Relaxed structures from a DFT study of these cases:
- As in place of one Co atom 0.1 Å below the Co/Si-terminated CoSi(100) surface
- As in place of one Co atom 0.9 Å below the Co/Si-terminated CoSi(100) surface
- As in place of one Co atom 3.0 Å below the Co/Si-terminated CoSi(100) surface
- As in place of one Co atom 4.3 Å below the Co/Si-terminated CoSi(100) surface

They can include metastable forms, forms that only their symmetry keeps from distorting, and reference structures, such as a clean host or a free molecule. Many lattices were held, and may come from another functional. Learned potentials proposed many of the starting structures, and made any amorphous part.

A slab (1 As, 39 Co and 40 Si atoms), relaxed in rev-vdW-DF2 with the first 24 atoms held:
80
Lattice="8.833 0 0 0 8.833 0 0 0 23.3" pbc="T T F"
Co 3.776 1.568 5.5
Co 8.193 1.568 5.5
Co 3.776 5.985 5.5
Co 8.193 5.985 5.5
Si 2.903 3.722 5.555
Si 7.319 3.722 5.555
Si 2.903 8.139 5.555
Si 7.319 8.139 5.555
Si 1.514 1.514 6.374
Si 5.93 1.514 6.374
Co 0.64 3.776 6.428
Co 5.056 3.776 6.428
Si 1.514 5.93 6.374
Si 5.93 5.93 6.374
Co 0.64 8.193 6.428
Co 5.056 8.193 6.428
Co 2.848 2.848 7.708
Co 7.265 2.848 7.708
Co 2.848 7.265 7.708
Co 7.265 7.265 7.708
Si 3.722 0.695 7.763
Si 8.139 0.695 7.763
Si 3.722 5.111 7.763
Si 8.139 5.111 7.763
Co 1.575 0.63 8.629
Co 5.991 0.631 8.633
Si 0.687 2.893 8.56
Si 5.105 2.893 8.564
Co 1.575 5.048 8.633
Co 5.989 5.052 8.634
Si 0.689 7.305 8.564
Si 5.101 7.308 8.565
Co 3.777 1.555 9.923
Co 8.196 1.556 9.922
Co 3.77 5.969 9.933
Co 8.195 5.968 9.926
Si 2.909 3.713 9.967
Si 7.321 3.712 9.967
Si 2.902 8.122 9.973
Si 7.318 8.122 9.966
Si 1.522 1.501 10.768
Si 5.935 1.506 10.785
Co 0.646 3.772 10.828
Co 5.063 3.759 10.827
Si 1.512 5.914 10.8
Si 5.928 5.923 10.784
Co 0.641 8.165 10.826
Co 5.058 8.177 10.833
Co 7.278 2.844 12.126
Co 2.856 2.857 12.121
Co 2.827 7.247 12.129
Co 7.263 7.255 12.117
Si 3.731 0.678 12.186
Si 8.13 0.651 12.184
Si 3.713 5.097 12.2
Si 8.142 5.095 12.198
Si 0.699 2.83 12.927
Co 1.571 0.638 12.976
Co 5.988 0.653 13.014
Si 5.115 2.889 12.981
Co 5.984 5.082 13.004
Si 0.681 7.292 12.995
Si 5.12 7.312 13.003
Co 1.539 4.971 13.152
Co 3.731 1.59 14.328
Co 8.223 1.573 14.292
Co 3.75 5.991 14.332
Co 8.184 5.952 14.333
Si 7.24 3.678 14.41
Si 2.995 3.745 14.462
Si 2.933 8.197 14.491
Si 7.299 8.137 14.551
Co 5.137 3.766 15.125
Co 0.647 8.206 15.078
Co 5.114 8.199 15.113
Si 1.569 1.403 15.192
Si 5.915 1.56 15.2
Si 5.909 5.998 15.195
Si 1.647 6.249 15.262
As 0.532 4.077 15.601

A slab (1 As, 39 Co and 40 Si atoms), relaxed in rev-vdW-DF2 with the first 24 atoms held:
80
Lattice="8.833 0 0 0 8.833 0 0 0 23.3" pbc="T T F"
Co 3.776 1.568 5.5
Co 8.193 1.568 5.5
Co 3.776 5.985 5.5
Co 8.193 5.985 5.5
Si 2.903 3.722 5.555
Si 7.319 3.722 5.555
Si 2.903 8.139 5.555
Si 7.319 8.139 5.555
Si 1.514 1.514 6.374
Si 5.93 1.514 6.374
Co 0.64 3.776 6.428
Co 5.056 3.776 6.428
Si 1.514 5.93 6.374
Si 5.93 5.93 6.374
Co 0.64 8.193 6.428
Co 5.056 8.193 6.428
Co 2.848 2.848 7.708
Co 7.265 2.848 7.708
Co 2.848 7.265 7.708
Co 7.265 7.265 7.708
Si 3.722 0.695 7.763
Si 8.139 0.695 7.763
Si 3.722 5.111 7.763
Si 8.139 5.111 7.763
Co 1.577 0.632 8.631
Co 5.99 0.631 8.634
Si 0.686 2.89 8.56
Si 5.105 2.89 8.566
Co 1.576 5.05 8.625
Co 5.992 5.048 8.634
Si 0.686 7.308 8.564
Si 5.104 7.309 8.565
Co 3.777 1.554 9.929
Co 8.191 1.554 9.921
Co 3.779 5.972 9.922
Co 8.193 5.97 9.924
Si 2.906 3.709 9.97
Si 7.317 3.709 9.973
Si 2.904 8.127 9.973
Si 7.316 8.127 9.973
Si 1.512 1.502 10.782
Si 5.934 1.504 10.793
Co 0.646 3.762 10.805
Co 5.059 3.756 10.83
Si 1.516 5.922 10.771
Si 5.93 5.921 10.788
Co 0.639 8.178 10.822
Co 5.053 8.178 10.84
Co 2.836 2.84 12.129
Co 7.266 2.844 12.129
Co 2.84 7.247 12.124
Co 7.256 7.258 12.12
Si 3.723 0.673 12.205
Si 8.14 0.671 12.21
Si 3.728 5.086 12.19
Si 8.146 5.073 12.206
Co 1.56 0.637 13.017
Co 5.993 0.658 13.031
Si 0.694 2.885 12.955
Si 5.11 2.898 13
Co 1.566 5.019 13.001
Co 5.983 5.075 13.013
Si 0.672 7.286 12.958
Si 5.109 7.302 13.008
Co 3.724 1.572 14.328
Co 8.242 1.623 14.338
Co 3.71 5.941 14.332
Co 8.153 5.951 14.314
Si 7.305 3.736 14.527
Si 2.903 8.123 14.509
Si 7.291 8.141 14.548
Si 2.829 3.718 14.561
Co 5.092 3.777 15.101
Si 1.51 6.059 15.111
Co 0.639 8.139 15.067
Co 5.092 8.202 15.105
Si 5.894 1.589 15.184
Si 5.885 5.998 15.185
Si 1.611 1.309 15.272
As 0.527 3.298 16.054

A slab (1 As, 39 Co and 40 Si atoms), relaxed in rev-vdW-DF2 with the first 24 atoms held:
80
Lattice="8.833 0 0 0 8.833 0 0 0 23.3" pbc="T T F"
Co 3.776 1.568 5.5
Co 8.193 1.568 5.5
Co 3.776 5.985 5.5
Co 8.193 5.985 5.5
Si 2.903 3.722 5.555
Si 7.319 3.722 5.555
Si 2.903 8.139 5.555
Si 7.319 8.139 5.555
Si 1.514 1.514 6.374
Si 5.93 1.514 6.374
Co 0.64 3.776 6.428
Co 5.056 3.776 6.428
Si 1.514 5.93 6.374
Si 5.93 5.93 6.374
Co 0.64 8.193 6.428
Co 5.056 8.193 6.428
Co 2.848 2.848 7.708
Co 7.265 2.848 7.708
Co 2.848 7.265 7.708
Co 7.265 7.265 7.708
Si 3.722 0.695 7.763
Si 8.139 0.695 7.763
Si 3.722 5.111 7.763
Si 8.139 5.111 7.763
Co 1.575 0.632 8.633
Co 5.992 0.631 8.631
Si 0.688 2.892 8.565
Si 5.105 2.893 8.565
Co 1.576 5.045 8.632
Co 5.994 5.048 8.635
Si 0.688 7.308 8.566
Si 5.104 7.31 8.566
Co 3.776 1.556 9.921
Co 8.193 1.555 9.919
Co 3.778 5.974 9.92
Co 8.197 5.968 9.925
Si 2.907 3.709 9.972
Si 7.325 3.711 9.975
Si 2.902 8.128 9.972
Si 7.317 8.123 9.971
Si 1.507 1.507 10.786
Si 5.93 1.51 10.78
Co 0.648 3.764 10.835
Co 5.059 3.761 10.83
Si 1.513 5.912 10.787
Si 5.93 5.92 10.786
Co 0.636 8.17 10.828
Co 5.056 8.184 10.838
Co 2.852 2.843 12.122
Co 7.266 2.838 12.119
Co 2.827 7.239 12.11
Co 7.246 7.247 12.122
Si 3.72 0.677 12.198
Si 8.135 0.665 12.191
Si 3.731 5.101 12.184
Si 8.151 5.077 12.211
Co 1.569 0.618 12.99
Co 5.982 0.67 13.008
Si 0.71 2.897 13.027
Si 5.132 2.9 13.006
Co 5.985 5.087 13.022
Si 0.683 7.294 12.991
Si 5.102 7.326 13.003
Co 1.578 5.012 13.094
Co 3.701 1.586 14.337
Co 8.199 1.61 14.298
Co 3.754 5.993 14.322
Co 8.135 5.994 14.324
Si 2.978 3.746 14.436
Si 7.366 3.752 14.482
Si 7.249 8.192 14.544
Si 2.855 8.163 14.564
Co 5.148 3.781 15.126
Co 0.581 8.204 15.092
Co 5.07 8.219 15.113
Si 1.489 1.436 15.19
Si 5.904 1.584 15.185
Si 1.618 6.014 15.177
Si 5.909 6.029 15.2
As 8.807 6.54 16.673

A slab (1 As, 39 Co and 40 Si atoms), relaxed in rev-vdW-DF2 with the first 24 atoms held:
80
Lattice="8.833 0 0 0 8.833 0 0 0 23.3" pbc="T T F"
Co 3.776 1.568 5.5
Co 8.193 1.568 5.5
Co 3.776 5.985 5.5
Co 8.193 5.985 5.5
Si 2.903 3.722 5.555
Si 7.319 3.722 5.555
Si 2.903 8.139 5.555
Si 7.319 8.139 5.555
Si 1.514 1.514 6.374
Si 5.93 1.514 6.374
Co 0.64 3.776 6.428
Co 5.056 3.776 6.428
Si 1.514 5.93 6.374
Si 5.93 5.93 6.374
Co 0.64 8.193 6.428
Co 5.056 8.193 6.428
Co 2.848 2.848 7.708
Co 7.265 2.848 7.708
Co 2.848 7.265 7.708
Co 7.265 7.265 7.708
Si 3.722 0.695 7.763
Si 8.139 0.695 7.763
Si 3.722 5.111 7.763
Si 8.139 5.111 7.763
Co 1.576 0.631 8.632
Co 5.992 0.629 8.63
Si 0.691 2.892 8.567
Si 5.105 2.896 8.564
Co 5.992 5.048 8.632
Co 1.575 5.05 8.629
Si 0.688 7.307 8.563
Si 5.103 7.307 8.565
Co 3.781 1.559 9.916
Co 8.198 1.552 9.919
Co 3.775 5.974 9.923
Co 8.192 5.967 9.927
Si 2.902 3.71 9.969
Si 7.319 3.708 9.976
Si 2.909 8.14 9.985
Si 7.314 8.119 9.974
Si 1.525 1.496 10.796
Si 5.931 1.506 10.771
Co 0.649 3.756 10.831
Co 5.052 3.759 10.84
Si 1.518 5.924 10.78
Si 5.922 5.913 10.793
Co 0.644 8.169 10.825
Co 5.056 8.178 10.827
Co 2.867 2.835 12.133
Co 7.248 2.83 12.116
Co 7.241 7.238 12.125
Co 2.849 7.264 12.126
Si 8.153 0.66 12.169
Si 3.734 5.101 12.195
Si 8.126 5.071 12.198
Si 3.76 0.71 12.269
Co 1.603 0.63 13.037
Co 5.998 0.637 12.984
Si 5.047 2.816 13.02
Si 0.727 2.874 12.981
Co 5.976 5.016 13.044
Co 1.564 5.081 12.983
Si 0.677 7.298 12.981
Si 5.101 7.322 13.015
Co 8.193 1.551 14.268
Co 3.761 5.975 14.333
Co 8.122 5.971 14.328
Si 2.896 3.754 14.442
Si 7.31 3.731 14.545
Si 7.267 8.133 14.547
Si 2.845 8.1 14.56
Si 6.075 1.574 15.059
Co 5.012 3.612 15.142
Co 0.707 3.752 15.069
Co 0.646 8.17 15.08
Co 5.01 8.335 15.13
Si 1.455 1.535 15.218
Si 1.468 5.981 15.158
Si 5.886 5.992 15.178
As 3.931 1.53 16.205

A slab (1 As, 39 Co and 40 Si atoms), relaxed in rev-vdW-DF2 with the first 24 atoms held:
80
Lattice="8.833 0 0 0 8.833 0 0 0 23.3" pbc="T T F"
Co 3.776 1.568 5.5
Co 8.193 1.568 5.5
Co 3.776 5.985 5.5
Co 8.193 5.985 5.5
Si 2.903 3.722 5.555
Si 7.319 3.722 5.555
Si 2.903 8.139 5.555
Si 7.319 8.139 5.555
Si 1.514 1.514 6.374
Si 5.93 1.514 6.374
Co 0.64 3.776 6.428
Co 5.056 3.776 6.428
Si 1.514 5.93 6.374
Si 5.93 5.93 6.374
Co 0.64 8.193 6.428
Co 5.056 8.193 6.428
Co 2.848 2.848 7.708
Co 7.265 2.848 7.708
Co 2.848 7.265 7.708
Co 7.265 7.265 7.708
Si 3.722 0.695 7.763
Si 8.139 0.695 7.763
Si 3.722 5.111 7.763
Si 8.139 5.111 7.763
Co 1.575 0.633 8.63
Co 5.991 0.631 8.632
Si 0.687 2.89 8.565
Si 5.106 2.894 8.565
Co 1.575 5.048 8.628
Co 5.993 5.048 8.633
Si 0.689 7.309 8.564
Si 5.104 7.31 8.566
Co 3.783 1.558 9.92
Co 8.192 1.553 9.923
Co 3.78 5.974 9.92
Co 8.191 5.97 9.921
Si 2.902 3.706 9.969
Si 7.314 3.706 9.979
Si 2.911 8.143 9.976
Si 7.316 8.126 9.973
Si 1.52 1.495 10.793
Si 5.935 1.507 10.788
Co 0.643 3.749 10.823
Co 5.058 3.752 10.843
Si 1.509 5.917 10.775
Si 5.93 5.921 10.789
Co 0.638 8.174 10.824
Co 5.059 8.191 10.837
Co 2.87 2.829 12.135
Co 7.247 2.832 12.135
Co 2.845 7.248 12.098
Co 7.255 7.258 12.124
Si 8.138 0.667 12.195
Si 3.742 5.09 12.171
Si 8.139 5.08 12.189
Si 3.765 0.724 12.268
Co 1.584 0.633 13.023
Co 5.982 0.659 13.047
Si 0.708 2.863 12.977
Co 1.574 5.05 12.974
Co 6.005 5.066 13.023
Si 0.668 7.302 12.986
Si 5.127 7.337 13.011
Si 5.057 2.845 13.052
Co 8.157 1.55 14.317
Co 3.773 5.95 14.279
Co 8.16 5.981 14.315
Si 2.865 8.023 14.335
Si 2.954 3.724 14.443
Si 7.345 3.72 14.536
Si 7.305 8.161 14.577
Si 5.847 1.627 15.145
Co 0.737 3.737 15.079
Co 5.107 3.818 15.094
Si 1.511 5.937 15.141
Si 1.46 1.564 15.2
Si 5.911 6.047 15.175
Co 0.741 8.13 15.179
Co 4.986 8.257 15.17
As 2.918 0.164 16.511

A slab (1 As, 39 Co and 40 Si atoms), relaxed in rev-vdW-DF2 with the first 24 atoms held:
80
Lattice="8.833 0 0 0 8.833 0 0 0 23.3" pbc="T T F"
Co 3.776 1.568 5.5
Co 8.193 1.568 5.5
Co 3.776 5.985 5.5
Co 8.193 5.985 5.5
Si 2.903 3.722 5.555
Si 7.319 3.722 5.555
Si 2.903 8.139 5.555
Si 7.319 8.139 5.555
Si 1.514 1.514 6.374
Si 5.93 1.514 6.374
Co 0.64 3.776 6.428
Co 5.056 3.776 6.428
Si 1.514 5.93 6.374
Si 5.93 5.93 6.374
Co 0.64 8.193 6.428
Co 5.056 8.193 6.428
Co 2.848 2.848 7.708
Co 7.265 2.848 7.708
Co 2.848 7.265 7.708
Co 7.265 7.265 7.708
Si 3.722 0.695 7.763
Si 8.139 0.695 7.763
Si 3.722 5.111 7.763
Si 8.139 5.111 7.763
Co 1.575 0.633 8.634
Co 5.992 0.631 8.631
Si 0.688 2.891 8.57
Si 5.105 2.893 8.565
Co 1.575 5.048 8.631
Co 5.994 5.044 8.632
Si 0.688 7.311 8.564
Si 5.107 7.31 8.564
Co 8.196 1.55 9.924
Co 3.779 1.558 9.92
Co 3.78 5.979 9.914
Co 8.191 5.968 9.919
Si 2.899 3.706 9.968
Si 7.318 3.7 9.98
Si 2.911 8.146 9.98
Si 7.319 8.124 9.973
Si 1.514 1.495 10.807
Si 5.929 1.502 10.783
Co 0.643 3.745 10.84
Co 5.054 3.748 10.838
Si 1.511 5.927 10.771
Si 5.936 5.91 10.785
Co 0.644 8.179 10.832
Co 5.061 8.183 10.831
Co 2.868 2.821 12.127
Co 7.248 2.814 12.128
Si 3.742 5.127 12.142
Co 7.258 7.244 12.117
Co 2.845 7.276 12.11
Si 8.147 0.663 12.193
Si 8.126 5.064 12.189
Si 3.754 0.703 12.275
Co 5.986 0.644 13.021
Si 5.055 2.816 13.046
Si 0.723 2.868 13.039
Co 5.981 5 13.016
Co 1.559 5.079 12.95
Si 0.689 7.295 12.988
Si 5.126 7.307 12.987
Co 1.601 0.634 13.07
Co 8.131 1.548 14.306
Si 2.942 3.822 14.256
Co 8.132 5.944 14.305
Co 3.757 5.996 14.272
Si 7.303 8.118 14.52
Si 7.305 3.702 14.557
Si 2.89 8.125 14.564
Si 5.811 1.548 15.137
Co 0.65 8.119 15.112
Co 5.092 8.153 15.106
Co 4.986 3.703 15.165
Co 0.739 3.779 15.154
Si 5.888 5.937 15.167
Si 1.488 5.968 15.151
Si 1.359 1.431 15.282
As 2.74 2.954 16.485

A slab (1 As, 39 Co and 40 Si atoms), relaxed in rev-vdW-DF2 with the first 24 atoms held:
80
Lattice="8.833 0 0 0 8.833 0 0 0 23.3" pbc="T T F"
Co 3.776 1.568 5.5
Co 8.193 1.568 5.5
Co 3.776 5.985 5.5
Co 8.193 5.985 5.5
Si 2.903 3.722 5.555
Si 7.319 3.722 5.555
Si 2.903 8.139 5.555
Si 7.319 8.139 5.555
Si 1.514 1.514 6.374
Si 5.93 1.514 6.374
Co 0.64 3.776 6.428
Co 5.056 3.776 6.428
Si 1.514 5.93 6.374
Si 5.93 5.93 6.374
Co 0.64 8.193 6.428
Co 5.056 8.193 6.428
Co 2.848 2.848 7.708
Co 7.265 2.848 7.708
Co 2.848 7.265 7.708
Co 7.265 7.265 7.708
Si 3.722 0.695 7.763
Si 8.139 0.695 7.763
Si 3.722 5.111 7.763
Si 8.139 5.111 7.763
Co 1.57 0.633 8.64
Co 5.981 0.649 8.628
Si 0.683 2.886 8.564
Si 5.103 2.897 8.567
Co 1.568 5.049 8.64
Co 5.996 5.041 8.63
Si 0.688 7.31 8.576
Si 5.101 7.314 8.553
Co 8.18 1.543 9.946
Co 3.788 1.564 9.934
Co 3.785 5.984 9.914
Co 8.187 5.961 9.939
Si 7.308 8.102 9.925
Si 2.919 3.727 9.976
Si 7.312 3.702 9.976
Si 2.911 8.144 9.951
Si 1.544 1.512 10.781
Si 5.938 1.51 10.813
Co 0.668 3.73 10.817
Si 1.489 5.927 10.794
Si 5.954 5.96 10.76
Co 5.064 3.796 10.861
Co 0.585 8.185 10.92
Co 5.089 8.182 10.854
Co 2.849 7.284 12.049
Co 2.858 2.884 12.145
Si 3.739 0.736 12.195
Si 8.254 0.901 12.228
Co 7.227 2.892 12.171
Si 8.188 4.994 12.188
Si 3.739 5.14 12.221
As 7.221 7.418 12.668
Co 1.606 0.702 13.038
Si 5.114 2.96 13.04
Co 1.572 5.112 13.039
Co 6.033 5.223 13.006
Co 6.045 0.626 13.074
Si 0.737 2.943 13.065
Si 4.816 7.434 13.142
Si 0.949 7.344 13.17
Co 3.739 1.621 14.334
Co 8.176 6.071 14.325
Co 8.139 1.635 14.392
Co 3.661 6.011 14.403
Si 2.891 3.776 14.576
Si 7.301 3.813 14.613
Si 2.869 8.267 14.819
Co 5.101 3.847 15.134
Si 1.48 1.64 15.241
Si 5.871 1.648 15.234
Co 0.679 3.836 15.157
Si 5.856 6.059 15.24
Co 0.67 8.27 15.184
Co 5.06 8.252 15.236
Si 7.283 8.332 15.215
Si 1.453 6.023 15.316

A slab (1 As, 39 Co and 40 Si atoms), relaxed in rev-vdW-DF2 with the first 24 atoms held:
80
Lattice="8.833 0 0 0 8.833 0 0 0 23.3" pbc="T T F"
Co 3.776 1.568 5.5
Co 8.193 1.568 5.5
Co 3.776 5.985 5.5
Co 8.193 5.985 5.5
Si 2.903 3.722 5.555
Si 7.319 3.722 5.555
Si 2.903 8.139 5.555
Si 7.319 8.139 5.555
Si 1.514 1.514 6.374
Si 5.93 1.514 6.374
Co 0.64 3.776 6.428
Co 5.056 3.776 6.428
Si 1.514 5.93 6.374
Si 5.93 5.93 6.374
Co 0.64 8.193 6.428
Co 5.056 8.193 6.428
Co 2.848 2.848 7.708
Co 7.265 2.848 7.708
Co 2.848 7.265 7.708
Co 7.265 7.265 7.708
Si 3.722 0.695 7.763
Si 8.139 0.695 7.763
Si 3.722 5.111 7.763
Si 8.139 5.111 7.763
Co 1.572 0.631 8.639
Co 5.996 0.628 8.633
Si 0.686 2.895 8.564
Si 5.107 2.896 8.569
Co 1.569 5.051 8.637
Co 5.999 5.055 8.643
Si 0.685 7.319 8.567
Si 5.106 7.308 8.557
Co 3.789 1.549 9.923
Co 8.192 1.557 9.92
Co 3.788 5.98 9.915
Co 8.185 5.996 9.925
Si 2.91 3.711 9.968
Si 7.313 3.706 9.966
Si 2.91 8.131 9.964
Si 7.285 8.094 10.029
Si 1.516 1.504 10.78
Si 5.935 1.493 10.802
Co 0.635 3.764 10.828
Co 5.061 3.772 10.831
Si 1.512 5.929 10.78
Si 5.986 5.992 10.819
Co 5.084 8.169 10.841
Co 0.599 8.176 10.859
Co 2.845 2.838 12.112
Co 7.255 2.855 12.114
Si 8.112 5.184 12.116
Co 2.856 7.262 12.097
Si 3.748 0.678 12.198
Si 8.132 0.68 12.186
Si 3.709 5.089 12.168
Si 5.16 7.282 12.949
Co 6.024 0.625 13.033
Co 1.582 0.653 13.003
Si 0.695 2.896 12.99
Si 5.116 2.891 13.007
Co 1.568 5.035 13.009
Co 5.981 5.107 12.95
Si 0.751 7.311 12.984
Co 8.19 6.037 14.233
Co 3.737 1.583 14.308
Co 8.18 1.581 14.314
Si 7.326 3.853 14.292
Co 3.72 5.961 14.285
Si 2.905 8.128 14.516
Si 2.893 3.739 14.571
As 7.324 8.163 14.865
Co 5.156 3.776 15.144
Co 5.072 8.146 15.089
Co 0.736 8.189 15.1
Si 5.839 1.543 15.249
Si 1.52 1.578 15.168
Co 0.596 3.751 15.166
Si 1.489 5.944 15.186
Si 5.867 5.955 15.152
Si 7.533 2.847 16.423

A slab (1 As, 39 Co and 40 Si atoms), relaxed in rev-vdW-DF2 with the first 24 atoms held:
80
Lattice="8.833 0 0 0 8.833 0 0 0 23.3" pbc="T T F"
Co 3.776 1.568 5.5
Co 8.193 1.568 5.5
Co 3.776 5.985 5.5
Co 8.193 5.985 5.5
Si 2.903 3.722 5.555
Si 7.319 3.722 5.555
Si 2.903 8.139 5.555
Si 7.319 8.139 5.555
Si 1.514 1.514 6.374
Si 5.93 1.514 6.374
Co 0.64 3.776 6.428
Co 5.056 3.776 6.428
Si 1.514 5.93 6.374
Si 5.93 5.93 6.374
Co 0.64 8.193 6.428
Co 5.056 8.193 6.428
Co 2.848 2.848 7.708
Co 7.265 2.848 7.708
Co 2.848 7.265 7.708
Co 7.265 7.265 7.708
Si 3.722 0.695 7.763
Si 8.139 0.695 7.763
Si 3.722 5.111 7.763
Si 8.139 5.111 7.763
Si 5.097 7.227 8.415
Si 0.693 7.28 8.542
Co 1.54 0.664 8.629
Si 0.686 2.9 8.572
Si 5.084 2.876 8.558
Co 5.979 5.029 8.639
Co 5.987 0.577 8.712
Co 1.59 5.055 8.659
Si 2.725 8.116 9.946
Si 7.507 8.127 9.897
Co 3.779 1.506 9.972
Co 8.188 1.555 9.956
Si 2.889 3.704 9.989
Si 7.364 3.703 9.965
Co 8.221 5.945 9.961
Co 3.85 6.042 9.959
Si 1.504 1.522 10.838
Si 5.968 1.682 10.808
Si 6.047 5.708 10.836
Si 1.538 5.917 10.848
Co 0.653 3.768 10.862
Co 5.005 3.75 10.856
As 5.084 8.119 10.901
Co 0.651 8.176 10.914
Co 7.187 7.263 12.088
Co 2.827 2.879 12.168
Co 7.268 2.898 12.192
Co 2.903 7.306 12.156
Si 8.114 0.692 12.254
Si 3.658 0.764 12.337
Si 3.737 5.124 12.279
Si 8.167 5.108 12.276
Co 5.943 0.654 13.026
Co 1.543 0.677 13.088
Si 0.69 2.929 13.062
Si 5.097 2.923 13.08
Co 1.576 5.106 13.07
Co 5.985 5.095 13.097
Si 0.704 7.332 13.075
Si 5.16 7.273 13.316
Co 3.716 1.61 14.422
Co 8.127 1.604 14.361
Co 3.692 5.986 14.433
Co 8.124 6.044 14.368
Si 2.875 3.765 14.626
Si 7.291 3.779 14.62
Si 2.89 8.195 14.656
Si 7.293 8.218 14.67
Co 0.66 3.826 15.163
Co 5.084 3.805 15.191
Co 0.67 8.241 15.166
Si 1.443 1.621 15.259
Si 5.895 1.617 15.27
Si 1.44 6.039 15.255
Co 5.098 8.256 15.283
Si 5.88 5.987 15.372
